Relaxed point defects in Sr3Si2 (P43212)

Each is one defect in a periodic cell, named by the atoms that it adds and removes. Nearby atoms may have rearranged, and its site needn't be the most stable one. Unless it was free, the lattice is the bulk crystal's, which may come from another functional.

Si in place of one Sr atom (Si33Sr47, charge +2), relaxed in r2SCAN:
80
Lattice="12.0906 0 0 0 12.0906 0 0 0 16.1146" pbc="T T T"
Sr 7.07 7.029 0.027
Sr 6.992 0.982 0.082
Si 10.127 2.497 0.472
Si 4.058 8.565 0.738
Si 10.048 8.578 0.71
Si 4.155 2.689 0.758
Sr 10.299 11.622 1.597
Sr 1.013 3.032 1.788
Sr 10.127 5.506 1.761
Sr 3.772 11.658 1.753
Sr 3.876 5.556 1.885
Sr 6.958 3.572 2.289
Sr 0.966 9.473 2.264
Sr 7.022 9.63 2.256
Si 0.927 6.385 3.225
Si 6.948 0.551 3.324
Si 7.031 6.559 3.33
Si 0.958 0.422 3.471
Sr 10.122 1.928 4.049
Sr 10.05 8.005 4.022
Sr 4.117 8.103 4.035
Sr 4.057 2.045 4.063
Si 11.614 5.059 4.72
Si 5.599 5.167 4.789
Si 11.625 11.079 4.766
Si 5.579 11.189 4.751
Sr 2.545 5.138 5.786
Sr 8.599 5.103 5.816
Sr 8.576 11.158 5.802
Sr 2.573 11.15 5.851
Sr 0.536 2.135 6.305
Sr 6.566 2.108 6.294
Sr 0.486 8.119 6.253
Sr 6.551 8.148 6.298
Si 9.579 2.045 7.35
Si 3.482 8.161 7.343
Si 3.528 2.08 7.372
Si 9.558 8.144 7.354
Sr 11.105 5.05 8.024
Sr 5.052 5.025 8.064
Sr 5.027 11.1 8.094
Sr 11.077 11.076 8.069
Si 2.106 3.491 8.817
Si 8.187 3.485 8.794
Si 2.062 9.567 8.79
Si 8.151 9.561 8.802
Sr 8.176 6.545 9.816
Sr 2.102 6.551 9.82
Sr 2.103 0.49 9.905
Sr 8.114 0.489 9.86
Sr 5.149 2.519 10.334
Sr 11.166 2.563 10.289
Sr 5.11 8.569 10.296
Sr 11.178 8.594 10.312
Si 5.187 5.57 11.347
Si 11.186 5.599 11.347
Si 4.948 11.613 11.42
Si 11.066 11.643 11.473
Sr 2.139 4.048 12.071
Sr 8.144 4.104 12.054
Sr 2 10.008 12.133
Sr 7.996 10.037 12.074
Si 0.567 6.964 12.761
Si 6.589 6.975 12.796
Si 6.34 0.852 12.891
Si 0.267 1.029 12.942
Sr 9.302 0.882 13.812
Sr 9.618 7.076 13.845
Sr 3.592 6.929 13.873
Sr 11.694 4.064 14.242
Sr 5.629 3.839 14.255
Sr 5.546 10.039 14.346
Sr 3.072 0.923 14.37
Sr 11.679 10.2 14.513
Si 8.677 3.931 15.337
Si 11.952 1.187 15.392
Si 2.739 4.05 15.366
Si 2.602 9.816 15.41
Si 8.582 9.991 15.441
Sr 1.045 7.04 16.072

Si in place of one Sr atom (Si33Sr47, charge -2), relaxed in r2SCAN:
80
Lattice="12.0906 0 0 0 12.0906 0 0 0 16.1146" pbc="T T T"
Si 10.041 2.592 0.635
Si 3.926 2.505 0.67
Si 3.956 8.543 0.68
Si 9.963 8.649 0.719
Sr 3.991 5.495 1.779
Sr 9.988 5.592 1.769
Sr 3.874 11.522 1.764
Sr 9.899 11.823 1.974
Sr 0.828 3.494 2.129
Sr 0.842 9.515 2.127
Sr 6.886 9.53 2.219
Sr 7.197 3.428 2.364
Si 0.991 0.352 3.129
Si 0.969 6.512 3.224
Si 6.811 0.411 3.251
Si 6.9 6.492 3.268
Sr 3.988 1.997 3.901
Sr 10.033 8.124 3.997
Sr 3.878 8.005 4.09
Si 11.609 11.008 4.639
Si 5.536 5.037 4.744
Si 11.52 5.304 4.655
Si 5.455 11.131 4.76
Sr 11.16 2.098 4.961
Sr 2.292 4.727 5.774
Sr 8.562 5.132 5.768
Sr 8.541 11.255 5.785
Sr 2.323 11.507 5.915
Sr 6.468 2.115 6.197
Sr 0.501 8.142 6.22
Sr 6.517 8.161 6.2
Si 9.506 8.187 7.246
Si 3.49 8.13 7.341
Si 1.111 2.046 7.411
Si 3.567 2.142 7.422
Si 9.333 2.053 7.416
Sr 11.198 4.79 7.884
Sr 4.992 5.161 7.985
Sr 5.04 11.013 7.995
Sr 11.248 11.387 7.95
Si 8.114 9.549 8.75
Si 8.04 3.524 8.817
Si 2.074 9.552 8.772
Si 2.223 3.549 8.9
Sr 8.189 6.53 9.766
Sr 2.049 6.591 9.836
Sr 2.161 0.464 9.906
Sr 8.111 0.466 9.86
Sr 11.135 8.624 10.149
Sr 11.2 2.452 10.21
Sr 5.189 2.549 10.322
Sr 5.133 8.586 10.287
Si 5.082 5.577 11.343
Si 11.149 5.556 11.278
Si 5.109 11.604 11.353
Si 11.095 11.603 11.35
Sr 2.012 4.061 12.113
Sr 8.06 4.069 12.063
Sr 1.944 10.039 12.077
Sr 8.042 10.07 12.072
Si 0.445 0.91 12.797
Si 6.5 0.929 12.825
Si 0.449 6.984 12.762
Si 6.518 6.986 12.783
Sr 3.488 0.895 13.833
Sr 3.524 6.977 13.843
Sr 9.548 6.979 13.83
Sr 9.531 0.919 13.885
Sr 5.549 3.945 14.317
Sr 11.575 3.932 14.259
Sr 5.543 9.982 14.307
Sr 11.554 9.981 14.319
Si 2.539 3.946 15.346
Si 8.584 3.987 15.346
Si 2.537 9.938 15.317
Si 8.559 10.043 15.384
Sr 0.994 0.967 16.055
Sr 6.986 1.027 16.104
Sr 1.047 7.007 16.061
Sr 7.066 7.041 16.098

Si in place of one Sr atom (Si33Sr47, charge +1, atomic moments summing to 0.3 μB), relaxed in r2SCAN:
80
Lattice="12.0906 0 0 0 12.0906 0 0 0 16.1146" pbc="T T T"
Sr 7.063 7.032 0.028
Sr 7.005 0.977 0.077
Si 10.137 2.504 0.463
Si 10.038 8.575 0.721
Si 4.158 2.689 0.76
Si 4.048 8.566 0.752
Sr 10.321 11.616 1.592
Sr 1.011 3.024 1.786
Sr 10.119 5.503 1.761
Sr 3.771 11.648 1.753
Sr 3.869 5.563 1.889
Sr 7.027 9.637 2.242
Sr 6.954 3.57 2.289
Sr 0.974 9.469 2.267
Si 0.925 6.385 3.234
Si 6.962 0.547 3.316
Si 7.029 6.555 3.33
Si 0.978 0.41 3.464
Sr 10.123 1.924 4.04
Sr 10.059 8.013 4.015
Sr 4.12 8.109 4.032
Sr 4.057 2.03 4.068
Si 11.611 5.049 4.722
Si 5.598 5.164 4.795
Si 11.633 11.085 4.784
Si 5.59 11.191 4.759
Sr 2.541 5.136 5.79
Sr 8.599 5.099 5.815
Sr 8.584 11.16 5.807
Sr 2.573 11.152 5.861
Sr 0.486 8.122 6.25
Sr 0.531 2.118 6.294
Sr 6.567 2.101 6.287
Sr 6.552 8.144 6.299
Si 9.579 2.049 7.348
Si 9.559 8.146 7.35
Si 3.482 8.155 7.339
Si 3.526 2.079 7.372
Sr 11.103 5.041 8.028
Sr 5.044 5.026 8.07
Sr 5.028 11.096 8.092
Sr 11.08 11.084 8.078
Si 2.107 3.488 8.818
Si 8.178 3.482 8.791
Si 2.069 9.563 8.797
Si 8.149 9.558 8.804
Sr 2.098 6.55 9.829
Sr 8.164 6.552 9.822
Sr 2.098 0.486 9.908
Sr 8.117 0.487 9.86
Sr 5.15 2.526 10.338
Sr 11.167 2.563 10.288
Sr 5.107 8.566 10.297
Sr 11.174 8.602 10.324
Si 5.188 5.573 11.34
Si 11.183 5.603 11.331
Si 4.97 11.607 11.406
Si 11.087 11.647 11.462
Sr 2.136 4.061 12.074
Sr 8.14 4.115 12.053
Sr 1.997 10.011 12.143
Sr 8.001 10.043 12.084
Si 0.555 6.965 12.771
Si 6.582 6.983 12.803
Si 6.328 0.873 12.89
Si 0.264 1.066 12.936
Sr 9.307 0.887 13.808
Sr 3.595 6.918 13.876
Sr 9.625 7.071 13.857
Sr 11.691 4.056 14.236
Sr 5.629 3.847 14.253
Sr 5.542 10.029 14.343
Sr 3.066 0.927 14.373
Sr 11.662 10.203 14.504
Si 8.668 3.94 15.333
Si 11.935 1.169 15.397
Si 2.741 4.056 15.372
Si 2.605 9.819 15.392
Si 8.583 9.981 15.421
Sr 1.04 7.045 16.069

Si in place of one Sr atom (Si33Sr47, charge -1, atomic moments summing to 0.3 μB), loosely relaxed in r2SCAN:
80
Lattice="12.0906 0 0 0 12.0906 0 0 0 16.1146" pbc="T T T"
Si 10.041 2.589 0.637
Si 3.924 2.506 0.672
Si 3.947 8.539 0.683
Si 9.962 8.645 0.722
Sr 3.999 5.5 1.776
Sr 9.998 5.59 1.759
Sr 3.874 11.521 1.762
Sr 9.896 11.821 1.969
Sr 0.836 3.476 2.113
Sr 0.844 9.502 2.12
Sr 6.885 9.536 2.206
Sr 7.203 3.425 2.368
Si 0.983 0.337 3.125
Si 0.958 6.488 3.239
Si 6.815 0.411 3.255
Si 6.904 6.497 3.275
Sr 4 2.003 3.895
Sr 10.008 8.134 3.987
Sr 3.893 8.027 4.074
Si 11.604 11.006 4.637
Si 5.534 5.045 4.74
Si 11.529 5.311 4.68
Si 5.459 11.131 4.761
Sr 11.122 2.078 4.946
Sr 2.342 4.79 5.794
Sr 8.54 5.124 5.772
Sr 8.54 11.255 5.785
Sr 2.326 11.515 5.895
Sr 6.472 2.096 6.194
Sr 0.501 8.163 6.23
Sr 6.508 8.158 6.211
Si 3.489 8.11 7.346
Si 9.517 8.179 7.256
Si 1.114 2.064 7.398
Si 3.567 2.145 7.415
Si 9.342 2.064 7.424
Sr 11.175 4.819 7.907
Sr 11.252 11.378 7.944
Sr 5.011 5.16 8.001
Sr 5.032 11.004 7.984
Si 8.111 9.543 8.745
Si 8.028 3.526 8.804
Si 2.075 9.559 8.755
Si 2.206 3.548 8.899
Sr 8.113 0.457 9.846
Sr 8.18 6.525 9.783
Sr 2.053 6.599 9.846
Sr 2.164 0.453 9.902
Sr 11.195 2.461 10.215
Sr 11.138 8.628 10.16
Sr 5.193 2.554 10.323
Sr 5.133 8.577 10.282
Si 5.085 5.576 11.342
Si 11.149 5.555 11.282
Si 11.106 11.604 11.347
Si 5.115 11.603 11.351
Sr 2.021 4.079 12.126
Sr 8.052 4.059 12.066
Sr 1.936 10.034 12.077
Sr 8.05 10.073 12.083
Si 0.449 0.915 12.789
Si 6.502 0.927 12.816
Si 0.446 6.986 12.761
Si 6.519 6.983 12.782
Sr 3.491 0.899 13.841
Sr 3.522 6.971 13.839
Sr 9.549 6.979 13.835
Sr 9.528 0.911 13.887
Sr 5.543 3.95 14.312
Sr 11.581 3.937 14.266
Sr 5.549 9.981 14.319
Sr 11.55 9.972 14.314
Si 2.535 9.936 15.316
Si 2.537 3.948 15.352
Si 8.583 3.984 15.35
Si 8.564 10.043 15.387
Sr 0.989 0.959 16.046
Sr 1.043 6.997 16.043
Sr 6.982 1.026 16.107
Sr 7.067 7.04 16.097

One Si vacancy (Si63Sr96, charge +2), relaxed in r2SCAN:
159
Lattice="-12.0906 -12.0906 0 12.0906 -12.0906 0 0 -12.0906 16.1146" pbc="T T T"
Sr 1.018 -23.152 0
Sr -5.032 -17.107 0.006
Sr 1.021 -17.137 0.015
Sr -5.032 -11.066 0.007
Sr 7.075 -11.078 0
Sr 1.021 -4.972 0.012
Sr 1.048 -11.094 0.172
Si -2.081 -21.625 0.73
Si -8.132 -15.579 0.729
Si -2.102 -15.59 0.74
Si 3.927 -15.546 0.714
Si 3.949 -9.551 0.716
Si -8.124 -9.526 0.735
Si -2.027 -9.547 0.685
Si -2.083 -3.483 0.723
Sr -2.102 -18.625 1.792
Sr 3.947 -18.607 1.787
Sr -8.136 -12.57 1.792
Sr -2.116 -12.583 1.796
Sr 3.984 -12.574 1.821
Sr 9.995 -12.569 1.789
Sr -2.106 -6.519 1.791
Sr 3.944 -6.533 1.78
Sr -5.122 -20.663 2.223
Sr 0.924 -20.656 2.234
Sr -11.165 -14.601 2.246
Sr -5.134 -14.614 2.237
Sr 0.912 -14.615 2.245
Sr 6.98 -14.614 2.235
Sr -5.134 -8.563 2.23
Sr 0.913 -8.541 2.254
Si 0.947 -23.694 3.3
Si -5.11 -17.662 3.293
Si 0.937 -17.652 3.297
Si 6.977 -17.647 3.286
Si -5.099 -11.603 3.292
Si 0.941 -11.6 3.32
Si 6.99 -11.609 3.293
Si 0.936 -5.553 3.292
Sr -2.003 -22.164 4.021
Sr 4.041 -22.155 4.027
Sr -8.052 -16.13 4.022
Sr -2.015 -16.13 4.029
Sr 4.034 -16.105 4.028
Sr 10.089 -16.105 4.027
Sr -2.005 -10.08 4.035
Sr 4.037 -10.067 4.037
Si -6.518 -19.078 4.748
Si -0.466 -25.102 4.762
Si -0.466 -19.059 4.764
Si 5.573 -19.051 4.753
Si -6.508 -13.011 4.754
Si -0.467 -13.014 4.766
Si 5.585 -13.016 4.761
Si -0.476 -6.964 4.754
Sr 2.544 -25.099 5.804
Sr -3.514 -19.053 5.812
Sr 2.541 -19.028 5.817
Sr 8.577 -19.038 5.819
Sr -3.505 -12.997 5.822
Sr 2.545 -12.985 5.834
Sr 8.588 -12.991 5.827
Sr 2.535 -6.956 5.818
Sr 0.492 -28.115 6.261
Sr -5.546 -22.075 6.266
Sr 0.494 -22.061 6.253
Sr 6.54 -22.061 6.26
Sr -5.547 -16.033 6.252
Sr 0.491 -15.998 6.255
Sr 6.538 -16.007 6.263
Sr 0.493 -9.973 6.273
Si -2.532 -22.099 7.339
Si 3.499 -22.074 7.332
Si -8.586 -16.064 7.306
Si -2.548 -16.039 7.335
Si 3.497 -16.025 7.32
Si 9.55 -16.025 7.334
Si -2.553 -9.99 7.325
Si 3.505 -9.995 7.326
Sr -0.991 -25.184 8.05
Sr -1.022 -19.107 8.035
Sr -7.026 -13.12 8.026
Sr -7.056 -19.149 8.05
Sr 5.045 -19.139 8.053
Sr 11.074 -19.136 8.057
Sr -1.011 -13.091 8.065
Sr 5.051 -13.082 8.063
Si -3.94 -26.709 8.801
Si 2.121 -26.747 8.774
Si -9.999 -20.682 8.785
Si -3.939 -20.679 8.791
Si 2.091 -20.686 8.817
Si 8.131 -20.668 8.787
Si -3.962 -14.628 8.791
Si 2.093 -14.608 8.782
Sr 2.14 -23.73 9.757
Sr -9.984 -17.66 9.83
Sr -3.942 -17.64 9.849
Sr 2.093 -17.594 9.799
Sr 8.153 -17.629 9.847
Sr -3.948 -11.578 9.843
Sr -3.908 -23.669 9.886
Sr 2.114 -11.584 9.852
Sr -0.89 -21.602 10.232
Sr -0.925 -27.675 10.302
Sr -6.953 -21.638 10.296
Sr 5.115 -21.635 10.304
Sr -6.952 -15.605 10.273
Sr -0.927 -15.587 10.304
Sr 5.133 -15.584 10.29
Sr -0.914 -9.547 10.286
Si -0.94 -30.692 11.348
Si -6.959 -24.643 11.357
Si 5.046 -24.641 11.369
Si -6.972 -18.601 11.35
Si -0.903 -18.61 11.38
Si 5.106 -18.582 11.363
Si -0.94 -12.545 11.352
Si -0.768 -24.566 11.484
Sr 2.044 -26.325 12.038
Sr -4.047 -26.205 12.098
Sr -10.078 -20.138 12.082
Sr -4.01 -20.137 12.089
Sr 8.056 -20.139 12.073
Sr 2.119 -19.938 12.084
Sr -4.049 -14.073 12.084
Sr 2.008 -14.084 12.08
Si 0.471 -29.288 12.809
Si -5.562 -23.233 12.827
Si 6.494 -23.243 12.821
Si -5.575 -17.189 12.816
Si 0.487 -17.158 12.824
Si 6.529 -17.185 12.812
Si 0.476 -11.147 12.815
Sr -2.544 -29.346 13.886
Sr 3.515 -29.329 13.887
Sr -2.543 -23.279 13.863
Sr 9.558 -23.25 13.876
Sr -8.574 -23.249 13.881
Sr 3.523 -23.24 13.881
Sr -2.546 -17.152 13.854
Sr 3.534 -17.149 13.895
Sr -0.479 -32.332 14.317
Sr -0.519 -26.394 14.343
Sr -6.528 -26.257 14.329
Sr 5.539 -26.285 14.318
Sr -6.522 -20.24 14.317
Sr 5.574 -20.233 14.319
Sr -0.487 -14.164 14.317
Sr -0.503 -20.067 14.383
Si 2.537 -20.288 15.33
Si 2.561 -32.301 15.385
Si -3.502 -26.264 15.389
Si 8.593 -26.259 15.378
Si 2.504 -26.216 15.36
Si -3.483 -20.228 15.38
Si 8.602 -20.226 15.376
Si 2.557 -14.159 15.384
Sr -5.023 -17.116 16.106

One Sr vacancy (Si64Sr95, charge -2), relaxed in r2SCAN:
159
Lattice="-12.0906 -12.0906 0 12.0906 -12.0906 0 0 -12.0906 16.1146" pbc="T T T"
Sr -5.037 -17.127 -0.001
Sr -5.111 -11.069 0.026
Sr 0.987 -11.102 -0.001
Sr 7.044 -11.088 0.031
Sr -5.051 -5.049 -0.001
Si -8.11 -15.635 0.742
Si -2.103 -15.607 0.73
Si 3.96 -15.586 0.731
Si 3.928 -9.563 0.734
Si -2.103 -9.547 0.738
Si -2.072 -3.475 0.734
Si -2.244 -21.612 0.76
Si -8.043 -9.463 0.759
Sr -8.386 -12.545 1.728
Sr 10.175 -12.511 1.701
Sr -2.059 -18.668 1.796
Sr 3.883 -18.637 1.823
Sr -2.13 -12.604 1.786
Sr 3.925 -12.6 1.801
Sr 3.928 -6.56 1.801
Sr -2.102 -6.53 1.791
Sr 0.91 -21.086 1.869
Sr -5.151 -20.659 2.24
Sr -11.176 -14.661 2.235
Sr 0.899 -14.685 2.216
Sr -5.202 -14.604 2.219
Sr 7.027 -14.59 2.233
Sr -5.129 -8.552 2.236
Sr 0.902 -8.6 2.235
Si 0.915 -17.794 3.237
Si -5.124 -17.66 3.311
Si 6.993 -17.646 3.305
Si 0.919 -11.654 3.288
Si -5.124 -11.616 3.303
Si 6.957 -11.609 3.312
Si 0.925 -5.591 3.299
Si 0.933 -23.793 3.402
Sr -2.036 -22.191 4.038
Sr 4.043 -22.186 4.023
Sr -2.05 -16.168 4.003
Sr -8.07 -16.131 4.02
Sr 4.06 -16.12 4.012
Sr 10.083 -16.119 4.034
Sr -2.027 -10.103 4.019
Sr 4.022 -10.097 4.03
Si -0.498 -19.137 4.736
Si -0.491 -13.066 4.747
Si -0.497 -25.177 4.817
Si -6.535 -19.075 4.772
Si 5.576 -19.054 4.773
Si -6.546 -13.026 4.755
Si 5.556 -13.037 4.768
Si -0.484 -7.001 4.762
Sr 2.522 -25.122 5.845
Sr -3.528 -19.077 5.82
Sr 2.51 -19.096 5.772
Sr 8.567 -19.056 5.83
Sr -3.54 -13.032 5.804
Sr 2.51 -13.038 5.818
Sr 8.555 -13.018 5.827
Sr 2.522 -6.97 5.83
Sr 0.469 -16.082 6.231
Sr 0.471 -28.14 6.279
Sr -5.576 -22.095 6.275
Sr 0.476 -22.115 6.25
Sr 6.523 -22.08 6.264
Sr -5.579 -16.054 6.26
Sr 6.52 -16.038 6.276
Sr 0.476 -10.005 6.259
Si -2.573 -22.134 7.341
Si 3.484 -22.112 7.33
Si -8.614 -16.066 7.33
Si -2.572 -16.081 7.308
Si 3.468 -16.067 7.312
Si 9.518 -16.074 7.345
Si -2.567 -10.016 7.31
Si 3.475 -10.023 7.329
Sr -1.022 -19.193 8.038
Sr 5.001 -19.158 8.043
Sr -1.042 -13.145 8.036
Sr -1.055 -25.223 8.079
Sr -7.068 -19.179 8.073
Sr -7.076 -13.119 8.056
Sr 4.988 -13.112 8.078
Sr -1.028 -7.076 8.061
Si -3.992 -26.753 8.808
Si 2.072 -26.747 8.803
Si -10.023 -20.697 8.785
Si -3.978 -20.712 8.801
Si 2.066 -20.706 8.786
Si 8.116 -20.704 8.784
Si -3.984 -14.662 8.771
Si 2.045 -14.663 8.773
Sr -3.949 -17.661 9.839
Sr 2.084 -17.666 9.838
Sr -3.961 -11.619 9.835
Sr -3.995 -23.711 9.882
Sr 2.082 -23.705 9.854
Sr -9.992 -17.658 9.85
Sr 8.125 -17.67 9.854
Sr 2.063 -11.613 9.863
Sr -0.947 -27.721 10.311
Sr -7.011 -21.671 10.341
Sr -0.952 -21.671 10.298
Sr 5.116 -21.66 10.286
Sr -6.97 -15.615 10.285
Sr -0.932 -15.626 10.288
Sr 5.1 -15.619 10.295
Sr -0.946 -9.569 10.271
Si -6.962 -18.606 11.34
Si -0.944 -18.625 11.345
Si 5.108 -18.626 11.342
Si -0.993 -12.588 11.297
Si -0.935 -30.727 11.358
Si -7.041 -24.679 11.375
Si -0.972 -24.672 11.366
Si 5.092 -24.666 11.351
Sr -4.076 -26.232 12.11
Sr 1.991 -26.21 12.094
Sr 1.996 -20.16 12.083
Sr 8.053 -20.162 12.094
Sr -10.095 -20.139 12.091
Sr -4.03 -20.124 12.102
Sr -4.025 -14.099 12.08
Sr 1.992 -14.126 12.075
Si 0.39 -11.158 12.711
Si 0.474 -29.309 12.811
Si 0.437 -23.267 12.826
Si 6.501 -23.261 12.816
Si -5.554 -17.192 12.809
Si 0.481 -17.226 12.803
Si 6.521 -17.217 12.803
Si -5.702 -23.269 12.876
Sr -2.516 -29.383 13.897
Sr 3.538 -29.311 13.879
Sr -2.594 -23.283 13.901
Sr 3.489 -23.28 13.882
Sr 9.521 -23.267 13.884
Sr -2.502 -17.157 13.884
Sr 3.521 -17.243 13.878
Sr -8.999 -23.269 14.248
Sr -0.512 -26.314 14.323
Sr 5.56 -26.285 14.319
Sr -6.578 -26.241 14.314
Sr -6.547 -20.3 14.289
Sr -0.509 -20.259 14.309
Sr 5.53 -20.256 14.31
Sr -0.456 -32.567 14.384
Sr -0.421 -14.012 14.406
Si 2.624 -32.224 15.356
Si -3.517 -26.283 15.384
Si 2.542 -26.283 15.377
Si 8.615 -26.251 15.381
Si 2.526 -20.252 15.38
Si -3.496 -20.22 15.384
Si 8.544 -20.2 15.374
Si 2.568 -14.332 15.356
Sr 1.02 -29.29 16.085
Sr 1 -17.135 16.081
